Relaxed structures from a DFT study of Pd on Ti's site at the top of the slip by 1/2[1-10] on (110) in TiN (Fm-3m)

They can include metastable forms and reference structures, such as a clean host or a free molecule. Learned potentials proposed many of the starting structures, and made any amorphous part.

A guest at one site (N60PdTi59), relaxed in r2SCAN with the slip held:
120
Lattice="5.9855 -4.2324 0 5.9855 4.2324 0 0 -2.1162 22.8036" pbc="T T T"
Ti 4.49 -2.116 0.798
Ti 7.482 -2.117 0.795
N 1.496 0 0.795
N 4.489 0 0.794
N 7.482 0 0.795
N 10.475 0 0.794
Ti 4.488 2.116 0.798
Ti 7.482 2.116 0.798
Ti 5.986 -4.233 2.296
N 2.993 -2.116 2.29
N 5.985 -2.116 2.289
N 8.979 -2.116 2.289
Ti 2.992 0 2.296
Ti 5.985 0 2.298
Ti 8.979 0 2.298
N 5.985 2.116 2.29
Ti 4.488 -2.116 3.772
Ti 7.482 -2.118 3.77
N 1.496 0 3.782
N 4.491 0 3.78
N 7.482 0 3.781
N 10.472 0 3.78
Ti 4.49 2.116 3.772
Ti 7.482 2.118 3.772
Ti 5.982 -4.232 5.264
N 2.992 -2.117 5.277
N 5.987 -2.116 5.276
N 8.977 -2.116 5.276
Ti 2.996 0 5.264
Ti 5.986 0 5.27
Ti 8.978 0 5.27
N 5.987 2.116 5.277
N 1.496 0 6.738
Ti 4.489 -2.116 6.78
Ti 7.482 -2.104 6.788
N 4.501 0 6.758
N 7.482 0 6.773
N 10.462 0 6.758
Ti 4.49 2.116 6.78
Ti 7.482 2.104 6.787
Ti 5.96 -4.233 8.251
N 2.992 -2.116 8.295
N 5.987 -2.116 8.295
N 8.977 -2.116 8.295
Ti 3.018 -0.001 8.251
Ti 5.99 0.001 8.288
Ti 8.973 0.001 8.288
N 5.986 2.116 8.295
N 1.496 0 9.505
Ti 7.482 -2.17 9.704
Ti 4.489 -2.116 9.699
N 4.476 0 9.717
N 7.482 0.002 9.71
N 10.488 0 9.717
Ti 4.489 2.117 9.699
Ti 7.482 2.168 9.705
Pd 7.482 -4.233 11.518
Ti 4.542 -4.232 11.748
N 4.489 -2.115 11.698
N 10.475 -2.115 11.698
N 7.482 -1.996 11.723
Ti 4.436 0 11.748
Ti 7.482 -0.002 11.673
N 7.482 1.996 11.72
Ti 2.981 -2.108 13.118
Ti 5.998 -2.124 13.12
Ti 8.966 -2.124 13.12
N 5.974 0 13.106
N 8.99 0 13.106
Ti 5.998 2.124 13.118
N 5.901 -4.232 13.218
N 3.077 0 13.218
Ti 7.482 -4.233 14.59
N 1.496 -2.114 14.633
N 4.489 -2.116 14.634
N 7.482 -2.119 14.633
N 10.475 -2.116 14.634
Ti 7.482 0.001 14.601
Ti 4.444 -4.232 14.697
Ti 4.535 0 14.697
N 5.99 -4.232 16.129
Ti 2.998 -2.106 16.13
Ti 5.982 -2.127 16.128
Ti 8.982 -2.127 16.128
N 2.988 0 16.129
N 6.006 0 16.149
N 8.958 0 16.149
Ti 5.98 2.127 16.13
Ti 4.491 -4.232 17.64
Ti 7.482 -4.232 17.628
N 1.496 -2.114 17.629
N 4.489 -2.116 17.63
N 7.482 -2.119 17.629
N 10.475 -2.116 17.63
Ti 4.487 0 17.64
Ti 7.482 0 17.613
N 5.988 -4.232 19.121
Ti 2.995 -2.118 19.12
Ti 5.983 -2.114 19.119
Ti 8.981 -2.114 19.119
N 2.99 0 19.121
N 5.989 0 19.121
N 8.975 0 19.121
Ti 5.983 2.115 19.12
Ti 4.49 -4.232 20.614
Ti 7.482 -4.231 20.614
N 1.496 -2.116 20.613
N 4.49 -2.116 20.615
N 7.482 -2.116 20.613
N 10.474 -2.116 20.615
Ti 4.488 0 20.614
Ti 7.482 -0.002 20.617
N 5.984 -4.232 22.106
Ti 2.991 -2.118 22.102
Ti 5.987 -2.115 22.104
Ti 8.977 -2.115 22.104
N 2.994 0 22.106
N 5.984 0 22.107
N 8.979 0 22.107
Ti 5.987 2.115 22.102

A guest at one site (N60PdTi59), relaxed in r2SCAN with the slip held:
120
Lattice="5.9855 -4.2324 0 5.9855 4.2324 0 0 -2.1162 22.8036" pbc="T T T"
Ti 4.493 -2.116 0.809
Ti 7.482 -2.115 0.805
N 1.496 0.001 0.804
N 4.489 0 0.804
N 7.482 0 0.804
N 10.474 0 0.804
Ti 4.485 2.116 0.809
Ti 7.482 2.115 0.807
Ti 5.986 -4.234 2.303
N 2.992 -2.116 2.299
N 5.987 -2.116 2.3
N 8.977 -2.116 2.3
Ti 2.992 -0.001 2.303
Ti 5.985 0.001 2.304
Ti 8.979 0.001 2.304
N 5.986 2.116 2.299
Ti 4.488 -2.116 3.781
Ti 7.482 -2.117 3.779
N 1.496 0 3.788
N 4.489 0 3.787
N 7.482 0 3.788
N 10.475 0 3.787
Ti 4.49 2.116 3.781
Ti 7.482 2.117 3.781
Ti 5.985 -4.233 5.274
N 2.993 -2.116 5.284
N 5.986 -2.117 5.284
N 8.978 -2.117 5.284
Ti 2.993 0 5.274
Ti 5.986 0 5.276
Ti 8.978 0 5.276
N 5.985 2.117 5.284
Ti 4.489 -2.116 6.782
Ti 7.482 -2.114 6.786
N 1.496 0 6.771
N 4.49 0 6.771
N 7.482 -0.001 6.771
N 10.473 0 6.771
Ti 4.489 2.116 6.782
Ti 7.482 2.114 6.786
Ti 5.986 -4.233 8.278
N 2.988 -2.117 8.289
N 5.99 -2.115 8.29
N 8.974 -2.115 8.29
Ti 2.992 0 8.278
Ti 5.989 0 8.273
Ti 8.975 0 8.273
N 5.99 2.115 8.289
Ti 4.488 -2.116 9.675
Ti 7.482 -2.114 9.698
N 1.496 0 9.714
N 4.479 0 9.684
N 7.482 0 9.714
N 10.484 0 9.684
Ti 4.49 2.116 9.675
Ti 7.482 2.115 9.699
Ti 7.482 -4.232 11.707
N 1.496 -2.097 11.7
N 4.49 -2.116 11.671
N 7.482 -2.133 11.701
N 10.474 -2.116 11.671
Ti 4.613 -0.001 11.655
Ti 7.482 -0.001 11.699
Ti 10.351 -0.001 11.655
N 5.856 -4.233 12.887
N 3.122 0 12.887
Ti 2.999 -2.107 13.124
Ti 5.979 -2.125 13.124
Ti 8.985 -2.125 13.124
N 6.001 0 13.136
N 8.963 0 13.136
Ti 5.979 2.125 13.124
Pd 7.482 -4.229 14.378
Ti 4.474 -4.233 14.65
N 4.489 -2.117 14.628
N 10.475 -2.117 14.628
Ti 4.504 -0.001 14.65
Ti 7.482 -0.001 14.592
N 1.496 -2.219 14.668
N 7.482 -2.014 14.669
Ti 2.984 -2.082 16.118
Ti 5.995 -2.149 16.119
Ti 8.969 -2.149 16.119
N 5.98 0 16.134
N 8.984 0 16.134
Ti 5.995 2.15 16.118
N 5.895 -4.233 16.246
N 3.083 -0.001 16.246
Ti 7.482 -4.232 17.609
N 1.496 -2.114 17.627
N 4.489 -2.116 17.632
N 7.482 -2.119 17.626
N 10.475 -2.116 17.632
Ti 7.482 0 17.622
Ti 4.45 -4.232 17.684
Ti 4.529 0 17.684
N 5.986 -4.232 19.132
Ti 2.994 -2.109 19.122
Ti 5.985 -2.124 19.122
Ti 8.978 -2.124 19.122
N 2.992 0 19.132
N 6.003 0 19.142
N 8.96 0 19.142
Ti 5.985 2.124 19.122
Ti 4.484 -4.232 20.631
Ti 7.482 -4.232 20.618
N 1.496 -2.114 20.626
N 4.489 -2.116 20.624
N 7.482 -2.119 20.626
N 10.475 -2.116 20.624
Ti 4.494 0 20.631
Ti 7.482 0 20.606
N 5.986 -4.232 22.114
Ti 2.994 -2.116 22.118
Ti 5.984 -2.116 22.117
Ti 8.979 -2.116 22.117
N 2.992 0 22.114
N 5.987 0 22.119
N 8.976 0 22.119
Ti 5.985 2.116 22.118

A guest at one site (N60PdTi59), relaxed in r2SCAN with the slip held:
120
Lattice="5.9855 -4.2324 0 5.9855 4.2324 0 0 -2.1162 22.8036" pbc="T T T"
Ti 7.482 -2.116 0.774
N 1.496 0.001 0.811
N 4.489 0 0.812
N 7.482 -0.001 0.812
N 10.475 0 0.812
Ti 7.482 2.117 0.794
Ti 4.447 -2.116 0.859
Ti 4.531 2.116 0.859
Ti 5.981 -4.224 2.318
N 2.976 -2.116 2.327
N 5.985 -2.116 2.313
N 8.979 -2.116 2.313
Ti 2.997 0.008 2.318
Ti 5.983 -0.009 2.317
Ti 8.981 -0.009 2.317
N 6.003 2.116 2.327
Ti 4.486 -2.116 3.807
Ti 7.482 -2.116 3.79
N 1.496 0.002 3.804
N 4.489 0 3.803
N 7.482 -0.003 3.805
N 10.475 0 3.803
Ti 4.492 2.116 3.807
Ti 7.482 2.116 3.778
Ti 5.983 -4.233 5.29
N 2.991 -2.116 5.3
N 5.987 -2.116 5.297
N 8.977 -2.116 5.297
Ti 2.995 -0.001 5.29
Ti 5.981 0 5.289
Ti 8.982 0 5.289
N 5.987 2.116 5.3
Ti 4.49 -2.116 6.802
Ti 7.482 -2.115 6.799
N 1.496 0 6.785
N 4.49 0 6.786
N 7.482 -0.001 6.785
N 10.474 0 6.786
Ti 4.488 2.116 6.802
Ti 7.482 2.115 6.799
Ti 5.986 -4.234 8.292
N 2.993 -2.116 8.304
N 5.986 -2.116 8.305
N 8.977 -2.116 8.305
Ti 2.992 -0.001 8.292
Ti 5.985 0.001 8.294
Ti 8.979 0.001 8.294
N 5.985 2.116 8.304
Ti 4.489 -2.116 9.698
Ti 7.482 -2.117 9.7
N 1.496 0 9.713
N 4.488 0 9.713
N 7.482 -0.001 9.714
N 10.475 0 9.713
Ti 4.489 2.117 9.698
Ti 7.482 2.117 9.7
Ti 4.491 -4.232 11.704
Ti 7.482 -4.234 11.708
N 1.496 -2.118 11.69
N 4.489 -2.116 11.687
N 7.482 -2.114 11.69
N 10.475 -2.116 11.687
Ti 4.487 0 11.704
Ti 7.482 0 11.707
N 5.986 -4.232 13.097
Ti 2.995 -2.115 13.104
Ti 5.984 -2.117 13.103
Ti 8.98 -2.117 13.103
N 2.992 0 13.097
N 5.987 0 13.093
N 8.976 0 13.093
Ti 5.983 2.117 13.104
Ti 4.487 -4.233 14.594
Ti 7.482 -4.232 14.598
N 1.496 -2.113 14.614
N 4.489 -2.116 14.617
N 7.482 -2.118 14.615
N 10.474 -2.116 14.617
Ti 4.491 0 14.594
Ti 7.482 -0.001 14.627
N 5.992 -4.232 16.105
Ti 2.991 -2.103 16.12
Ti 5.986 -2.129 16.12
Ti 8.978 -2.129 16.12
N 2.987 0 16.105
N 6.003 0 16.091
N 8.961 0 16.091
Ti 5.988 2.129 16.12
Ti 4.434 -4.232 17.548
Ti 4.544 0 17.548
Ti 7.482 -4.232 17.605
N 1.496 -2.108 17.623
N 4.489 -2.116 17.61
N 7.482 -2.124 17.623
N 10.474 -2.116 17.61
Ti 7.482 0 17.624
N 5.809 -4.233 18.996
N 3.169 -0.001 18.996
Ti 3.002 -2.093 19.109
Ti 5.976 -2.139 19.11
Ti 8.988 -2.139 19.11
N 5.995 0 19.11
N 8.969 0 19.11
Ti 5.976 2.14 19.109
Pd 7.482 -4.226 20.237
Ti 4.497 -4.233 20.633
N 4.489 -2.117 20.618
N 10.475 -2.117 20.618
Ti 4.481 -0.001 20.633
Ti 7.482 0 20.594
N 1.496 -2.232 20.672
N 7.482 -2.002 20.673
Ti 2.984 -2.085 22.107
Ti 5.995 -2.148 22.108
Ti 8.969 -2.148 22.108
N 5.982 0 22.118
N 8.982 0 22.118
Ti 5.994 2.148 22.107
N 5.906 -4.233 22.225
N 3.072 0 22.225

A guest at one site (N60PdTi59), relaxed in r2SCAN with the slip held:
120
Lattice="5.9855 -4.2324 0 5.9855 4.2324 0 0 -2.1162 22.8036" pbc="T T T"
Ti 4.48 -2.085 0.799
Ti 7.491 -2.085 0.799
N 1.493 0 0.8
N 10.478 0 0.8
Ti 4.482 2.085 0.8
Ti 7.489 2.085 0.8
N 4.37 0 0.913
N 7.601 0 0.913
Ti 5.985 -4.232 2.295
N 2.993 -2.116 2.306
N 5.985 -2.111 2.293
N 8.978 -2.116 2.306
Ti 5.985 0 2.287
N 5.985 2.111 2.293
Ti 2.939 0 2.366
Ti 9.032 0 2.366
Ti 4.488 -2.104 3.788
Ti 7.483 -2.104 3.788
N 1.478 0 3.817
N 4.491 0 3.799
N 7.48 0 3.799
N 10.492 0 3.817
Ti 4.489 2.104 3.787
Ti 7.482 2.104 3.787
Ti 5.985 -4.232 5.269
N 2.993 -2.116 5.298
N 5.985 -2.113 5.297
N 8.978 -2.116 5.298
Ti 2.996 0 5.296
Ti 5.985 -0.001 5.288
Ti 8.975 0 5.296
N 5.985 2.113 5.297
Ti 4.489 -2.119 6.804
Ti 7.482 -2.119 6.804
N 1.495 0 6.788
N 4.488 0 6.785
N 7.483 0 6.785
N 10.476 0 6.788
Ti 4.489 2.119 6.803
Ti 7.482 2.119 6.803
Ti 5.985 -4.233 8.295
N 2.993 -2.117 8.305
N 5.985 -2.117 8.303
N 8.978 -2.117 8.305
Ti 2.996 0 8.295
Ti 5.985 0.001 8.288
Ti 8.975 0 8.295
N 5.985 2.116 8.304
Ti 4.491 -2.116 9.699
Ti 7.48 -2.116 9.699
N 1.496 0 9.715
N 4.49 0 9.715
N 7.481 0 9.715
N 10.475 0 9.715
Ti 4.489 2.117 9.699
Ti 7.482 2.117 9.699
Ti 4.489 -4.233 11.707
Ti 7.482 -4.233 11.707
N 1.496 -2.116 11.691
N 4.49 -2.116 11.69
N 7.481 -2.116 11.69
N 10.475 -2.116 11.691
Ti 4.491 0 11.707
Ti 7.48 0 11.707
N 5.985 -4.233 13.102
Ti 2.996 -2.116 13.111
Ti 5.985 -2.117 13.118
Ti 8.975 -2.116 13.111
N 2.993 0 13.101
N 5.985 0.001 13.102
N 8.978 0 13.101
Ti 5.985 2.116 13.111
Ti 4.489 -4.235 14.603
Ti 7.482 -4.235 14.603
N 1.495 -2.116 14.618
N 4.488 -2.116 14.621
N 7.483 -2.116 14.621
N 10.476 -2.116 14.618
Ti 4.489 0.003 14.602
Ti 7.482 0.003 14.602
N 5.985 -4.229 16.109
Ti 2.996 -2.116 16.11
Ti 5.985 -2.115 16.118
Ti 8.975 -2.116 16.11
N 2.993 0 16.108
N 5.985 -0.003 16.109
N 8.978 0 16.108
Ti 5.985 2.116 16.137
Ti 4.489 -4.22 17.619
Ti 7.482 -4.22 17.619
N 1.478 -2.116 17.589
N 4.491 -2.116 17.607
N 7.48 -2.116 17.607
N 10.492 -2.116 17.589
Ti 4.488 -0.012 17.618
Ti 7.483 -0.012 17.618
Ti 2.939 -2.116 19.04
Ti 9.032 -2.116 19.04
N 5.985 -4.227 19.113
Ti 5.985 -2.116 19.118
N 2.993 0 19.1
N 5.985 -0.006 19.113
N 8.978 0 19.1
Ti 5.985 2.115 19.111
N 4.37 -2.117 20.493
N 7.601 -2.117 20.493
Ti 4.482 -4.201 20.605
Ti 7.489 -4.201 20.605
N 1.493 -2.116 20.606
N 10.478 -2.116 20.606
Ti 4.48 -0.031 20.606
Ti 7.491 -0.031 20.606
N 5.985 -4.345 22.104
Ti 2.997 -2.116 22.105
Pd 5.985 -2.116 22.105
Ti 8.974 -2.116 22.105
N 2.993 0 22.105
N 8.978 0 22.105
N 5.985 0.113 22.105
Ti 5.985 2.116 22.105

A guest at one site (N60PdTi59), relaxed in r2SCAN with the slip held:
120
Lattice="5.9855 -4.2324 0 5.9855 4.2324 0 0 -2.1162 22.8036" pbc="T T T"
Ti 4.49 -2.116 0.801
Ti 7.481 -2.116 0.797
N 1.496 0 0.797
N 4.489 0 0.796
N 7.482 0 0.797
N 10.475 0 0.796
Ti 4.488 2.116 0.8
Ti 7.482 2.116 0.8
Ti 5.986 -4.233 2.299
N 2.992 -2.116 2.292
N 5.985 -2.116 2.293
N 8.978 -2.116 2.292
Ti 2.992 0 2.3
Ti 5.985 0 2.3
Ti 8.98 0 2.301
N 5.984 2.116 2.293
Ti 4.487 -2.114 3.775
Ti 7.482 -2.117 3.775
N 1.496 0 3.785
N 4.492 0 3.783
N 7.481 0 3.783
N 10.473 0 3.783
Ti 4.49 2.114 3.776
Ti 7.482 2.118 3.776
Ti 5.981 -4.232 5.267
N 2.992 -2.117 5.281
N 5.987 -2.116 5.28
N 8.977 -2.115 5.28
Ti 2.996 0 5.265
Ti 5.985 0 5.277
Ti 8.977 -0.001 5.272
N 5.987 2.116 5.28
N 1.495 0 6.745
Ti 4.489 -2.123 6.783
Ti 7.481 -2.108 6.792
N 4.501 0 6.763
N 7.48 -0.001 6.775
N 10.467 0 6.765
Ti 4.49 2.123 6.782
Ti 7.48 2.108 6.79
Ti 5.968 -4.232 8.268
N 2.991 -2.116 8.295
N 5.985 -2.117 8.303
N 8.976 -2.116 8.296
Ti 3.021 -0.001 8.255
Ti 5.991 0 8.294
Ti 8.969 0.001 8.285
N 5.984 2.117 8.303
N 1.528 0.001 9.524
Ti 7.487 -2.161 9.711
Ti 4.487 -2.11 9.702
N 4.466 0 9.73
N 7.478 0.001 9.712
N 10.462 -0.001 9.708
Ti 4.487 2.111 9.702
Ti 7.487 2.159 9.712
Pd 7.163 -4.234 11.501
Ti 4.545 -4.232 11.723
N 4.533 -2.114 11.7
N 7.563 -1.993 11.712
Ti 7.5 -0.001 11.682
N 7.566 1.993 11.71
N 4.532 2.115 11.7
Ti 4.481 0 11.763
Ti 2.973 -2.115 13.102
Ti 5.988 -2.149 13.134
Ti 8.96 -2.119 13.103
N 5.986 0 13.112
N 8.995 0 13.116
Ti 5.986 2.15 13.133
N 5.915 -4.233 13.229
N 3.081 0.001 13.192
Ti 7.507 -4.233 14.593
N 1.495 -2.114 14.633
N 4.493 -2.115 14.634
N 7.481 -2.119 14.633
N 10.48 -2.118 14.634
Ti 7.473 0.001 14.602
Ti 4.434 -4.231 14.703
Ti 4.521 -0.001 14.691
N 5.987 -4.232 16.126
Ti 3 -2.105 16.126
Ti 5.985 -2.124 16.133
Ti 8.984 -2.128 16.124
N 2.987 0 16.132
N 8.957 0 16.146
Ti 5.983 2.124 16.135
N 6.002 0 16.151
Ti 4.489 -4.232 17.645
Ti 7.478 -4.232 17.625
N 1.497 -2.113 17.629
N 4.489 -2.117 17.63
N 7.483 -2.119 17.63
N 10.475 -2.115 17.63
Ti 4.485 0 17.639
Ti 7.487 0 17.614
N 5.989 -4.232 19.122
Ti 2.994 -2.117 19.12
Ti 5.982 -2.114 19.122
Ti 8.981 -2.116 19.119
N 2.991 0 19.122
N 5.989 0 19.119
N 8.975 0 19.124
Ti 5.982 2.114 19.124
Ti 4.491 -4.232 20.615
Ti 7.482 -4.23 20.616
N 1.497 -2.116 20.615
N 4.489 -2.116 20.617
N 7.482 -2.116 20.614
N 10.473 -2.116 20.616
Ti 4.489 0 20.618
Ti 7.482 -0.001 20.617
N 5.984 -4.233 22.108
Ti 2.991 -2.118 22.105
Ti 5.987 -2.115 22.106
Ti 8.977 -2.115 22.106
N 2.993 0 22.109
N 5.985 0 22.109
N 8.979 0 22.109
Ti 5.986 2.115 22.104

A guest at one site (N60PdTi59), relaxed in r2SCAN with the slip held:
120
Lattice="5.9855 -4.2324 0 5.9855 4.2324 0 0 -2.1162 22.8036" pbc="T T T"
Ti 4.489 -2.118 0.805
Ti 7.482 -2.118 0.805
N 1.497 0 0.805
N 4.49 0 0.807
N 7.481 0 0.807
N 10.474 0 0.805
Ti 4.489 2.118 0.804
Ti 7.482 2.118 0.804
Ti 5.985 -4.234 2.305
N 2.992 -2.116 2.299
N 5.985 -2.116 2.3
N 8.979 -2.116 2.299
Ti 2.991 0 2.31
Ti 5.985 0.002 2.302
Ti 8.98 0 2.31
N 5.985 2.116 2.3
Ti 4.49 -2.117 3.783
Ti 7.481 -2.117 3.783
N 1.497 0 3.791
N 4.488 0 3.791
N 7.483 0 3.791
N 10.474 0 3.791
Ti 4.49 2.116 3.783
Ti 7.481 2.116 3.783
Ti 5.985 -4.234 5.272
N 2.989 -2.116 5.28
N 5.985 -2.116 5.287
N 8.982 -2.116 5.28
Ti 2.993 0 5.281
Ti 5.985 0.002 5.271
Ti 8.978 0 5.281
N 5.985 2.116 5.286
Ti 4.483 -2.116 6.784
Ti 7.488 -2.116 6.784
N 1.495 -0.001 6.773
N 4.49 0.001 6.773
N 7.481 0.001 6.773
N 10.476 -0.001 6.773
Ti 4.486 2.116 6.791
Ti 7.485 2.116 6.791
Ti 5.985 -4.239 8.286
N 2.988 -2.116 8.282
N 5.985 -2.117 8.253
N 8.983 -2.116 8.282
Ti 2.992 0 8.293
Ti 5.985 0.007 8.284
Ti 8.979 0 8.293
N 5.985 2.116 8.324
Ti 4.48 -2.115 9.667
Ti 7.491 -2.115 9.667
N 1.497 -0.015 9.711
N 4.49 0.014 9.711
N 7.481 0.014 9.711
N 10.474 -0.015 9.711
Ti 4.47 2.116 9.707
Ti 7.501 2.116 9.707
N 4.02 -2.117 11.548
N 7.951 -2.117 11.548
Ti 1.503 -0.038 11.726
Ti 4.482 0.038 11.726
Ti 7.489 0.038 11.726
Ti 10.468 -0.038 11.726
N 4.56 2.117 11.731
N 7.411 2.117 11.731
Pd 5.985 -2.115 11.943
N 5.985 -4.249 13.134
N 2.993 0 13.146
N 5.985 0.016 13.134
N 8.978 0 13.146
Ti 3.015 -2.117 13.212
Ti 8.956 -2.117 13.212
Ti 5.985 2.115 13.158
Ti 4.515 -4.181 14.632
Ti 7.456 -4.181 14.632
Ti 4.514 -0.052 14.632
Ti 7.457 -0.052 14.632
N 1.489 -2.116 14.664
N 4.437 -2.116 14.703
N 7.534 -2.116 14.703
N 10.482 -2.116 14.664
N 5.985 -4.229 16.146
Ti 5.985 -2.116 16.069
N 2.993 0 16.149
N 5.985 -0.003 16.146
N 8.978 0 16.149
Ti 5.985 2.117 16.143
Ti 2.947 -2.116 16.185
Ti 9.024 -2.116 16.185
Ti 4.49 -4.222 17.647
Ti 7.481 -4.222 17.647
N 4.492 -2.116 17.632
N 7.479 -2.116 17.632
Ti 4.489 -0.01 17.646
Ti 7.482 -0.01 17.646
N 1.488 -2.116 17.652
N 10.483 -2.116 17.652
N 5.985 -4.23 19.134
Ti 2.987 -2.116 19.141
Ti 5.985 -2.116 19.124
Ti 8.984 -2.116 19.141
N 2.993 0 19.128
N 5.985 -0.003 19.134
N 8.978 0 19.128
Ti 5.985 2.116 19.098
Ti 4.488 -4.231 20.625
Ti 7.483 -4.231 20.625
N 1.493 -2.116 20.63
N 4.489 -2.116 20.625
N 7.482 -2.116 20.625
N 10.478 -2.116 20.63
Ti 4.487 -0.002 20.626
Ti 7.484 -0.002 20.626
N 5.985 -4.232 22.117
Ti 2.999 -2.116 22.123
Ti 5.985 -2.117 22.113
Ti 8.972 -2.116 22.123
N 2.993 0 22.117
N 5.985 -0.001 22.116
N 8.978 0 22.117
Ti 5.985 2.117 22.117

A guest at one site (N60PdTi59), relaxed in r2SCAN with the slip held:
120
Lattice="5.9855 -4.2324 0 5.9855 4.2324 0 0 -2.1162 22.8036" pbc="T T T"
Ti 4.494 -2.116 0.811
Ti 7.482 -2.115 0.806
N 1.496 0.001 0.806
N 4.49 -0.001 0.806
N 7.481 0 0.806
N 10.475 0 0.806
Ti 4.485 2.116 0.81
Ti 7.482 2.115 0.808
Ti 5.986 -4.234 2.305
N 2.992 -2.116 2.301
N 5.987 -2.116 2.303
N 8.977 -2.116 2.302
Ti 2.992 -0.001 2.306
Ti 5.984 0.001 2.306
Ti 8.978 0.001 2.307
N 5.986 2.116 2.301
Ti 4.487 -2.116 3.783
Ti 7.482 -2.117 3.782
N 1.496 0 3.791
N 4.489 0 3.79
N 7.481 0 3.79
N 10.475 0 3.79
Ti 4.491 2.116 3.783
Ti 7.483 2.117 3.785
Ti 5.985 -4.233 5.276
N 2.993 -2.115 5.287
N 5.986 -2.116 5.286
N 8.978 -2.117 5.286
Ti 2.993 0 5.277
Ti 5.985 0 5.277
Ti 8.977 0 5.279
N 5.985 2.117 5.287
Ti 4.489 -2.117 6.784
Ti 7.483 -2.113 6.79
N 1.496 0 6.774
N 4.49 0 6.774
N 7.482 -0.001 6.773
N 10.473 0 6.773
Ti 4.489 2.117 6.784
Ti 7.482 2.114 6.791
Ti 5.986 -4.233 8.278
N 2.988 -2.117 8.295
N 5.99 -2.116 8.291
N 8.974 -2.115 8.297
Ti 2.991 0 8.284
Ti 5.992 0.001 8.273
Ti 8.975 0.001 8.283
N 5.99 2.116 8.29
Ti 4.491 -2.117 9.677
Ti 7.476 -2.117 9.704
N 1.499 0 9.72
N 4.481 0 9.684
N 7.481 0 9.717
N 10.486 0 9.687
Ti 4.493 2.117 9.676
Ti 7.476 2.118 9.705
Ti 7.44 -4.231 11.72
N 1.483 -2.101 11.705
N 4.502 -2.126 11.673
N 7.469 -2.13 11.705
N 10.485 -2.106 11.672
Ti 4.632 -0.001 11.652
Ti 7.478 -0.002 11.706
Ti 10.381 -0.001 11.659
N 3.119 0.001 12.803
N 5.851 -4.232 12.983
Ti 3.002 -2.114 13.094
Ti 8.987 -2.119 13.097
N 6.003 0.001 13.147
N 8.962 0 13.124
Ti 5.981 -2.137 13.152
Ti 5.98 2.136 13.151
Pd 7.8 -4.236 14.428
Ti 4.439 -4.232 14.632
N 4.44 -2.109 14.629
N 10.427 -2.122 14.629
Ti 7.461 0.001 14.602
N 1.421 -2.218 14.661
N 7.407 -2.014 14.661
Ti 4.489 0.001 14.664
Ti 5.99 -2.158 16.118
Ti 8.971 -2.152 16.131
Ti 2.986 -2.08 16.132
N 5.98 0 16.134
N 8.979 0 16.138
Ti 5.989 2.159 16.117
N 5.901 -4.232 16.214
N 3.09 0 16.27
Ti 7.477 -4.232 17.608
N 1.493 -2.113 17.627
N 4.485 -2.118 17.632
N 7.478 -2.12 17.627
N 10.471 -2.115 17.632
Ti 7.486 0 17.624
Ti 4.454 -4.232 17.678
Ti 4.537 0 17.695
N 5.988 -4.232 19.131
Ti 2.992 -2.109 19.126
Ti 5.985 -2.128 19.12
Ti 8.977 -2.123 19.126
N 2.993 0 19.136
N 6.002 0 19.144
N 8.962 0 19.142
Ti 5.984 2.128 19.12
Ti 4.484 -4.232 20.631
Ti 7.482 -4.232 20.623
N 1.497 -2.114 20.628
N 4.49 -2.116 20.625
N 7.482 -2.119 20.628
N 10.476 -2.116 20.625
Ti 4.495 0 20.636
Ti 7.48 -0.001 20.606
N 5.985 -4.232 22.116
Ti 2.994 -2.118 22.122
Ti 5.985 -2.117 22.118
Ti 8.98 -2.115 22.121
N 2.991 0 22.115
N 5.988 0 22.122
N 8.976 0 22.12
Ti 5.985 2.117 22.119
